Relaxed surfaces of GaAsCd2S2 (Cmc21)

Miller indices refer to the conventional cell with roughly a = 4.1 Å, b = 21.4 Å, c = 6.7 Å. A slab's termination, or an adsorbate's site, needn't be the most stable one. Unless it was free, the lattice is the bulk crystal's, which may come from another functional.

A (010) slab (2 As, 4 Cd, 2 Ga and 4 S atoms), relaxed in r2SCAN+rVV10:
12
Lattice="4.0407 0 0 0 6.6665 0 0 0 22.8633" pbc="T T F"
S 0 3.961 6.983
Cd 0 6.181 7.902
Cd 2.02 3.393 8.382
S 2.02 0.788 8.668
Ga 2.02 0.136 10.945
As 2.02 4.346 10.864
Ga 0 3.469 11.918
As 0 1.013 11.999
S 0 4.121 14.195
Cd 0 0.06 14.481
Cd 2.02 2.848 14.961
S 2.02 0.627 15.881

A (110) slab (6 As, 12 Cd, 6 Ga and 12 S atoms), relaxed in r2SCAN+rVV10:
36
Lattice="6.6665 0 0 0 10.9043 0 0 0 25.367" pbc="T T F"
S 0.673 3.24 7.077
As 4.299 5.783 7.485
Cd 3.091 3.532 7.683
Ga 6.454 5.026 8.103
S 0.591 10.084 8.205
Cd 6.596 1.507 8.8
S 4.035 1.527 8.923
Cd 2.899 10.227 8.919
Ga 3.51 6.212 9.74
As 1.032 6.142 9.841
Cd 6.642 8.538 10.092
S 4.061 8.462 10.25
S 0.757 2.472 11.079
Cd 3.35 2.468 11.234
Ga 0.145 4.688 11.603
As 4.361 4.843 11.591
S 0.691 9.428 12.408
Cd 3.218 9.271 12.526
Cd 6.551 0.885 12.841
S 4.024 0.728 12.959
As 1.028 5.313 13.776
Ga 3.478 5.468 13.764
Cd 0.017 7.688 14.133
S 4.09 7.684 14.288
S 0.728 1.694 15.117
Cd 3.309 1.617 15.275
As 4.365 4.013 15.526
Ga 0.176 3.944 15.627
S 0.702 8.629 16.444
Cd 6.232 10.833 16.448
Cd 3.263 8.648 16.567
S 3.924 0.072 17.162
Ga 3.121 5.129 17.264
Cd 6.424 6.624 17.684
As 0.966 4.373 17.882
S 4.007 6.916 18.29

A (100) slab (12 As, 24 Cd, 12 Ga and 24 S atoms), relaxed in r2SCAN+rVV10:
72
Lattice="6.6665 0 0 0 21.431 0 0 0 24.4818" pbc="T T F"
S 0.684 2.528 7.048
As 4.301 5.098 6.988
S 0.627 9.433 6.974
S 3.96 11.998 6.974
As 0.968 16.333 6.988
S 4.018 18.903 7.048
Cd 3.116 2.909 7.602
Cd 2.959 9.849 7.584
Cd 6.292 11.582 7.584
Cd 6.449 18.522 7.602
Ga 6.458 4.477 7.731
Ga 3.125 16.954 7.731
Cd 6.529 1.26 9.085
Ga 3.519 5.943 9.128
Cd 6.647 8.231 9.091
Cd 3.313 13.2 9.091
Ga 0.186 15.488 9.128
Cd 3.196 20.171 9.085
S 3.997 1.136 9.177
S 4.057 8.248 9.204
S 0.724 13.183 9.204
S 0.664 20.295 9.177
As 1.043 5.851 9.264
As 4.376 15.58 9.264
S 0.746 2.507 11.168
As 4.353 4.908 11.195
S 0.683 9.579 11.184
S 4.016 11.852 11.184
As 1.019 16.523 11.195
S 4.08 18.924 11.168
Cd 3.342 2.495 11.269
Ga 0.135 4.778 11.272
Cd 3.21 9.454 11.295
Cd 6.544 11.977 11.295
Ga 3.469 16.653 11.272
Cd 0.008 18.936 11.269
Cd 6.544 1.262 13.186
Ga 3.469 5.937 13.21
Cd 0.008 8.22 13.213
Cd 3.342 13.211 13.213
Ga 0.135 15.494 13.21
Cd 3.21 20.169 13.186
S 4.016 1.136 13.298
As 1.019 5.807 13.286
S 4.08 8.208 13.314
S 0.746 13.223 13.314
As 4.353 15.624 13.286
S 0.683 20.295 13.298
As 4.376 4.865 15.218
As 1.043 16.566 15.218
S 0.724 2.467 15.278
S 0.664 9.579 15.305
S 3.997 11.852 15.305
S 4.057 18.964 15.278
Cd 3.313 2.485 15.391
Ga 0.186 4.772 15.354
Cd 3.196 9.456 15.397
Cd 6.529 11.975 15.397
Ga 3.519 16.659 15.354
Cd 6.647 18.946 15.391
Ga 3.125 6.239 16.751
Ga 6.458 15.192 16.751
Cd 6.292 0.866 16.898
Cd 6.449 7.806 16.88
Cd 3.116 13.625 16.88
Cd 2.959 20.565 16.898
S 4.018 8.187 17.434
S 0.684 13.244 17.434
S 3.96 1.282 17.508
As 0.968 5.617 17.494
As 4.301 15.814 17.494
S 0.627 20.149 17.508

A (130) slab (6 As, 12 Cd, 6 Ga and 12 S atoms), relaxed in r2SCAN+rVV10:
36
Lattice="6.6665 0 0 0 12.3109 0 0 0 22.7109" pbc="T T F"
As 0.926 8.04 6.92
S 0.552 0.012 7.044
S 0.645 4.251 7.127
Cd 2.851 12.238 7.75
Cd 3.007 4.236 7.811
Ga 3.052 8.142 7.866
Cd 0.068 10.126 8.218
Cd 6.6 2.11 8.257
Ga 0.224 6.184 8.329
S 4.036 2.012 8.392
S 4.088 10.135 8.382
As 4.4 6.275 8.57
S 0.772 2.196 10.721
As 1.037 6.069 10.66
S 0.719 10.338 10.731
Cd 3.247 10.208 10.845
Cd 3.364 2.168 10.879
Ga 3.487 6.175 10.856
Cd 0.031 8.153 11.832
Cd 6.58 0.113 11.866
Ga 0.154 4.147 11.855
S 4.105 8.126 11.99
S 4.052 12.295 11.98
As 4.37 4.252 12.051
As 1.067 4.046 14.141
S 0.754 0.187 14.329
S 0.702 8.309 14.319
Ga 3.557 4.138 14.382
Cd 3.401 0.196 14.493
Cd 3.266 8.211 14.454
Ga 6.386 2.18 14.845
Cd 6.341 6.085 14.9
Cd 6.184 10.395 14.961
S 3.978 6.071 15.584
S 3.885 10.309 15.667
As 4.259 2.281 15.791

A (190) slab (10 As, 20 Cd, 10 Ga and 20 S atoms), relaxed in r2SCAN+rVV10:
60
Lattice="6.6665 0 0 0 21.1057 0 0 0 22.831" pbc="T T F"
S 3.94 5.838 7.047
As 0.975 15.187 7.042
S 3.972 19.745 6.985
S 0.624 1.362 7.081
S 0.695 8.521 7.363
As 4.354 12.736 7.38
Cd 2.947 0.784 7.582
Cd 6.217 6.367 7.731
Cd 6.256 20.319 7.659
Cd 3.09 8.024 7.852
Ga 6.655 13.208 7.913
Ga 3.156 14.738 7.861
Cd 3.238 18.714 9.15
S 4.043 2.362 9.182
Cd 6.591 2.434 9.241
Cd 0.054 16.284 9.229
Cd 3.357 4.825 9.299
S 4.102 16.3 9.275
S 0.693 18.777 9.311
S 0.749 4.851 9.364
Ga 0.15 9.421 9.418
As 1.058 11.68 9.424
Ga 3.51 11.756 9.454
As 4.366 9.472 9.576
S 4.033 19.875 11.279
Cd 3.36 1.241 11.354
S 0.769 1.278 11.375
Ga 0.146 5.915 11.361
As 1.019 8.201 11.365
Cd 3.232 15.276 11.446
Cd 6.565 19.973 11.385
As 4.352 5.942 11.466
Ga 3.479 8.228 11.47
Cd 0.027 12.903 11.477
S 4.102 12.865 11.456
S 0.7 15.374 11.552
As 1.032 4.671 13.255
Ga 0.177 2.388 13.377
As 4.391 2.463 13.407
Ga 3.484 4.722 13.413
Cd 0.023 9.318 13.532
S 4.082 9.292 13.467
S 4.027 16.472 13.52
Cd 3.257 11.709 13.59
S 0.71 11.781 13.649
S 0.768 18.949 13.556
Cd 3.387 18.965 13.602
Cd 6.571 16.535 13.681
Ga 3.321 0.935 14.918
Cd 6.423 6.12 14.979
Ga 6.489 20.511 14.97
Cd 2.883 7.776 15.1
Cd 6.28 13.36 15.249
Cd 2.923 14.93 15.172
As 1.02 1.408 15.451
S 4.028 5.623 15.467
S 0.607 8.305 15.784
S 3.958 12.782 15.75
S 0.639 15.504 15.846
As 4.309 20.062 15.789

A (150) slab (8 As, 16 Cd, 8 Ga and 16 S atoms), relaxed in r2SCAN+rVV10:
48
Lattice="6.6665 0 0 0 14.7265 0 0 0 25.6553" pbc="T T F"
S 0.67 1.112 7.068
S 3.94 13.214 7.603
Cd 3.05 0.799 7.721
As 0.933 4.824 7.737
Cd 6.22 13.916 8.122
Ga 0.228 2.71 8.695
Ga 3.062 4.674 8.673
S 0.582 8.944 8.812
As 4.392 2.688 8.917
Cd 0.082 6.544 9.488
Cd 2.886 8.694 9.487
S 4.104 6.492 9.635
Cd 3.327 12.892 10.035
S 0.729 12.925 10.129
Cd 6.569 10.526 10.601
S 4.03 10.521 10.694
As 1.024 1.981 10.92
Ga 3.471 2.052 11.114
Ga 0.139 14.566 11.703
As 4.35 14.601 11.759
Cd 3.249 6.003 12.042
S 0.719 6.136 11.975
Cd 0.022 3.74 12.531
S 4.101 3.698 12.658
S 0.768 10.161 12.997
Cd 3.355 10.119 13.124
Cd 6.582 7.856 13.613
S 4.052 7.722 13.68
As 1.017 13.984 13.896
Ga 3.472 14.019 13.952
Ga 0.138 11.807 14.541
As 4.357 11.878 14.735
S 0.697 3.338 14.962
Cd 3.235 3.333 15.054
S 4.062 0.934 15.526
Cd 6.661 0.967 15.62
S 0.77 7.367 16.021
Cd 6.219 5.165 16.168
Cd 3.415 7.315 16.167
As 1.059 11.171 16.739
S 3.915 4.915 16.843
Ga 6.396 9.185 16.982
Ga 3.561 11.149 16.96
Cd 2.887 14.669 17.533
As 4.266 9.035 17.918
Cd 6.384 13.06 17.934
S 0.607 0.645 18.053
S 4.003 12.747 18.587
